Relaxed surfaces of Bi2MnTiO6 (Pm)

Miller indices refer to the conventional cell with roughly a = 3.8 Å, b = 7.6 Å, c = 4.8 Å, beta = 91.0°. A slab's termination, or an adsorbate's site, needn't be the most stable one. Unless it was free, the lattice is the bulk crystal's, which may come from another functional.

A (101) slab (8 Bi, 4 Mn, 24 O and 4 Ti atoms), relaxed in r2SCAN+U with the first 20 atoms held:
40
Lattice="6.1655 0 0 0 7.4918 0 0 0 25.8908" pbc="T T F"
O 5.069 1.961 10.505
O 5.069 5.531 10.505
Ti 4.511 3.746 10.999
Mn 4.371 0 11.071
Bi 1.209 1.735 11.519
Bi 1.209 5.757 11.519
O 2.63 0 12.033
O 3.05 3.746 11.955
O 6.147 0 12.123
O 6.04 3.746 12.23
O 1.134 1.961 13.661
O 1.134 5.531 13.661
Mn 0.435 0 14.227
Ti 0.575 3.746 14.154
Bi 3.439 1.735 14.675
Bi 3.439 5.757 14.675
O 5.279 3.746 15.11
O 4.86 0 15.189
O 2.211 0 15.278
O 2.104 3.746 15.385
O 2.415 2.075 7.309
O 2.415 5.416 7.309
Mn 2.15 0 7.702
Ti 2.174 3.746 8.029
Bi 5.105 1.769 8.376
Bi 5.105 5.723 8.376
O 0.321 0 8.622
O 0.515 3.746 8.801
O 3.835 0 8.915
O 3.695 3.746 9.168
O 3.363 1.926 16.857
O 3.363 5.566 16.857
Mn 2.31 0 17.406
Ti 2.568 3.746 17.364
O 0.349 0 17.803
O 0.983 3.746 18.037
Bi 5.125 1.735 18.243
Bi 5.125 5.757 18.243
O 3.847 3.746 18.704
O 3.915 0 18.773
